Relaxed structures from a DFT study of La on Al's site paired with one Al vacancy in Al2La (Fd-3m)

They can include metastable forms and reference structures, such as a clean host or a free molecule. Learned potentials proposed many of the starting structures, and made any amorphous part.

A periodic cell (Al62La33), relaxed in r2SCAN:
95
Lattice="8.1341 8.1341 8.1341 -8.1341 8.1341 8.1341 8.1341 -8.1341 8.1341" pbc="T T T"
La 2.052 -2.034 2.054
Al 3.211 0.837 3.229
Al -0.994 3.009 5.013
Al 0.982 5.044 5.043
Al 5.13 0.986 5.14
Al 3.088 -1.101 5.166
La 2.052 2.011 6.099
La -2.056 6.105 6.104
La 6.079 6.096 6.096
Al 7.126 1.025 7.128
Al 5.083 3.058 7.123
Al -5.086 5.096 7.123
Al 3.047 5.077 7.104
Al 1.003 7.097 7.096
Al 7.141 -7.077 7.186
Al -7.151 7.156 7.155
La -0.003 4.056 8.1
La 8.132 4.1 8.144
La -4.061 8.148 8.147
La 4.045 8.133 8.133
La 4.06 0.005 8.15
Al 5.048 -3.037 9.144
Al 3.047 3.051 9.143
Al -3.051 5.077 9.142
Al -1.03 7.105 9.142
Al 0.977 9.146 9.146
Al 7.108 -0.999 9.157
Al 1.021 1.019 9.157
Al 5.084 5.098 9.154
Al 7.14 7.187 9.191
La 2.022 6.097 10.143
La 8.908 -6.101 10.165
La -2.032 2.033 10.166
La 6.103 2.033 10.167
La -2.086 10.168 10.168
La 5.853 10.167 10.168
Al 7.141 -3.12 11.142
Al 5.085 -1.032 11.179
Al 3.047 1.016 11.19
Al 11.181 1.01 11.184
Al 1.021 3.047 11.176
Al 9.156 3.043 11.181
Al -1.008 5.072 11.175
Al 7.108 5.066 11.176
Al -3.004 7.06 11.215
Al 5.049 7.103 11.189
Al 2.993 9.146 11.187
Al 0.978 11.188 11.188
La -0.002 0.011 12.234
La 8.132 -0.033 12.189
La 12.195 4.05 12.195
La 4.06 4.062 12.183
La -0.01 8.141 12.194
La -4.061 12.189 12.187
La 4.046 12.201 12.2
La 8.095 7.994 12.339
Al 3.048 -1.011 13.229
Al 11.181 -1.029 13.211
Al 5.084 1.009 13.21
Al 13.218 1.021 13.232
Al -1.026 3.042 13.199
Al 7.126 3.041 13.205
Al 9.167 5.039 13.239
Al 1.033 5.105 13.173
Al 3.047 7.133 13.201
Al 5.048 9.144 13.231
Al -1.029 11.193 13.229
Al 1.003 13.238 13.238
La 10.156 2.01 14.23
La 2.053 2.054 14.233
La 6.138 6.13 14.204
La 2.023 10.19 14.237
La -1.996 6.07 14.264
Al 7.104 1.008 15.239
Al 5.131 3.082 15.193
Al 13.182 3.055 15.236
Al 3.088 5.167 15.167
Al 1.034 7.162 15.229
Al 5.084 11.179 15.236
Al 11.18 5.067 15.266
Al 9.167 7.096 15.295
Al 7.108 9.158 15.269
La -0.039 4.205 16.129
La 8.125 4.061 16.274
La 4.06 8.151 16.273
Al 3.212 3.23 17.104
Al 11.127 3.053 17.28
Al 5.131 5.141 17.253
Al 7.126 7.129 17.293
Al 1.021 9.158 17.287
Al 3.047 11.191 17.284
La 2.053 6.101 18.28
La 10.157 6.104 18.324
Al 7.105 5.096 19.326
Al 5.084 7.124 19.326

A periodic cell (Al62La33), relaxed in r2SCAN:
95
Lattice="8.1341 8.1341 8.1341 -8.1341 8.1341 8.1341 8.1341 -8.1341 8.1341" pbc="T T T"
Al 3.166 1.018 3.185
Al 0.976 3.188 3.242
Al 3.071 -1.059 5.109
Al -1.008 3.029 5.173
Al 1.048 5.064 5.16
La 6.129 -2.049 6.135
La 2.065 1.986 6.137
La -2.018 6.102 6.113
Al 3.051 -3.048 7.116
Al 7.126 1.025 7.128
Al 5.097 3.045 7.137
Al -5.055 5.058 7.088
Al 3.034 5.084 7.144
Al 1.028 7.131 7.13
La 4.015 0.046 8.093
La -0.001 4.064 8.142
La 8.145 4.088 8.147
La -3.998 8.094 8.094
La 4.087 8.15 8.148
Al 5.04 -2.983 9.119
Al 7.062 -0.977 9.121
Al -3.036 5.074 9.137
Al 6.999 7.012 9.147
Al -1.011 7.113 9.14
La 9.129 -7.056 9.189
Al 1.005 1.015 9.17
Al 3.041 3.052 9.164
Al 5.07 5.068 9.166
La 10.152 -2.069 10.173
La 2.043 -2.038 10.174
La -2.032 2.034 10.175
La 6.114 2.02 10.172
La 10.199 6.027 10.202
La 2.033 6.11 10.171
La -2.049 10.159 10.16
La 6.018 10.22 10.226
Al 5.057 -0.995 11.123
Al 3.055 1.01 11.172
Al 11.162 1.004 11.174
Al 9.147 3.025 11.193
Al 1.011 3.056 11.178
Al 7.099 5.05 11.21
Al -1.021 5.088 11.188
Al -3.014 7.089 11.204
Al 5.051 7.112 11.21
Al 3.043 9.159 11.191
Al 1.023 11.175 11.179
La 4.079 -4.075 12.163
La 0.003 0.006 12.218
La 8.119 -0.015 12.176
La 4.048 4.047 12.206
La 0.001 8.136 12.192
La 12.252 -4.002 12.261
La 8.097 8.107 12.289
Al 3.076 -1.032 13.19
Al 11.167 -0.993 13.226
Al 5.092 1.008 13.205
Al 13.189 1.022 13.202
Al 7.119 3.037 13.217
Al -1.039 3.074 13.188
Al 1.021 5.103 13.203
Al 9.146 5.062 13.231
Al 3.053 7.123 13.221
Al -3.016 9.142 13.23
Al 5.061 9.15 13.247
Al -0.997 11.172 13.213
Al 1.034 13.203 13.204
La 10.154 2.026 14.23
La 2.06 2.078 14.165
La 6.125 6.122 14.227
La 2.035 10.18 14.233
Al 15.127 1.016 15.133
Al 7.126 1.008 15.237
Al 5.116 3.066 15.222
Al 13.173 3.073 15.23
Al 3.068 5.126 15.226
Al 1.026 7.144 15.243
Al 9.141 7.096 15.268
Al 7.112 9.152 15.276
Al 5.079 11.18 15.256
La -0.053 4.174 16.191
La 8.13 4.057 16.274
La 4.058 8.129 16.281
Al 9.153 1.019 17.282
Al 11.17 3.052 17.273
Al 3.185 3.178 17.271
Al 5.094 5.115 17.277
Al 7.123 7.121 17.297
Al 1.019 9.149 17.279
Al 3.051 11.172 17.28
Al 7.136 5.083 19.303
Al 5.066 7.135 19.299
La 4.043 12.207 20.307
La 6.037 6.035 22.3
Al 9.148 7.02 23.281

A periodic cell (Al62La33), relaxed in r2SCAN:
95
Lattice="8.1341 8.1341 8.1341 -8.1341 8.1341 8.1341 8.1341 -8.1341 8.1341" pbc="T T T"
La 1.014 1.015 1.016
Al 3.173 1.018 3.183
Al 1.018 3.175 3.175
Al 3.066 -1.041 5.122
Al 5.105 0.998 5.118
Al -1.032 3.072 5.117
La 6.03 6.024 6.033
La 6.109 -2.064 6.144
La 2.035 2.023 6.095
Al 1.023 -1.018 7.119
Al -1.015 1.02 7.122
Al 5.079 3.014 7.137
Al -3.054 3.053 7.099
Al 3.034 5.079 7.143
Al 1.021 7.114 7.145
La 8.061 -3.966 8.108
La 0.001 4.061 8.142
La 8.139 4.088 8.139
La -3.996 8.099 8.104
La 4.081 -0.009 8.155
Al 3.039 3.024 9.144
Al 6.985 7.005 9.145
Al 1.014 9.15 9.148
Al 7.147 -0.971 9.214
Al 1.026 1.007 9.151
Al 9.151 1.02 9.153
Al -3.035 5.069 9.151
Al 5.059 5.064 9.158
Al -1.012 7.107 9.16
La 10.147 -2.052 10.158
La -2.028 2.033 10.16
La 6.1 2.026 10.161
La 2.032 6.101 10.168
La -2.054 10.163 10.163
Al 7.124 -2.957 11.236
Al 5.145 -0.985 11.217
Al 3.052 1.01 11.183
Al 1.012 3.049 11.179
Al 9.147 3.055 11.172
Al -1.02 5.087 11.203
Al 7.087 5.055 11.201
Al -3.016 7.091 11.226
Al 5.049 7.115 11.207
Al 3.028 9.149 11.188
Al 1.014 11.165 11.172
La 4.099 -4.076 12.157
La 0.011 -0.002 12.207
La 8.184 0.05 12.248
La 4.04 4.047 12.208
La 12.179 4.073 12.182
La -0.009 8.129 12.203
La 8.088 8.107 12.267
Al 9.144 -3.025 13.24
Al 3.075 -1.034 13.179
Al 11.179 -1.012 13.218
Al 5.1 1.018 13.206
Al 13.192 1.024 13.196
Al -1.04 3.066 13.184
Al 7.099 3.069 13.218
Al 1.006 5.103 13.21
Al 9.149 5.068 13.23
Al 3.046 7.121 13.218
Al 5.065 9.161 13.225
Al -0.992 11.16 13.218
La 10.117 1.983 14.188
La 2.061 2.08 14.168
La 6.119 6.126 14.228
La 2.039 10.176 14.232
La 6.095 -2.013 14.253
Al 15.126 1.017 15.125
Al 13.124 3.044 15.2
Al 5.112 3.08 15.235
Al 11.152 5.023 15.218
Al 3.052 5.118 15.23
Al 1.018 7.139 15.248
Al 3.077 13.182 15.209
Al 7.112 1.02 15.264
Al -0.998 9.154 15.264
La 12.22 0.021 16.278
La 8.141 4.067 16.274
La 4.066 8.135 16.267
Al 11.139 3.02 17.222
Al 3.161 3.181 17.293
Al 5.103 5.108 17.279
Al 7.143 7.129 17.292
Al 3.061 11.179 17.275
La 14.133 2.107 18.328
La 10.177 6.086 18.281
La 2.068 14.162 18.331
Al 7.154 5.088 19.299
Al 5.088 7.133 19.292
Al 3.054 9.147 19.291
La 4.145 4.139 20.403
Al 9.171 5.063 21.317
Al 9.151 6.994 23.252
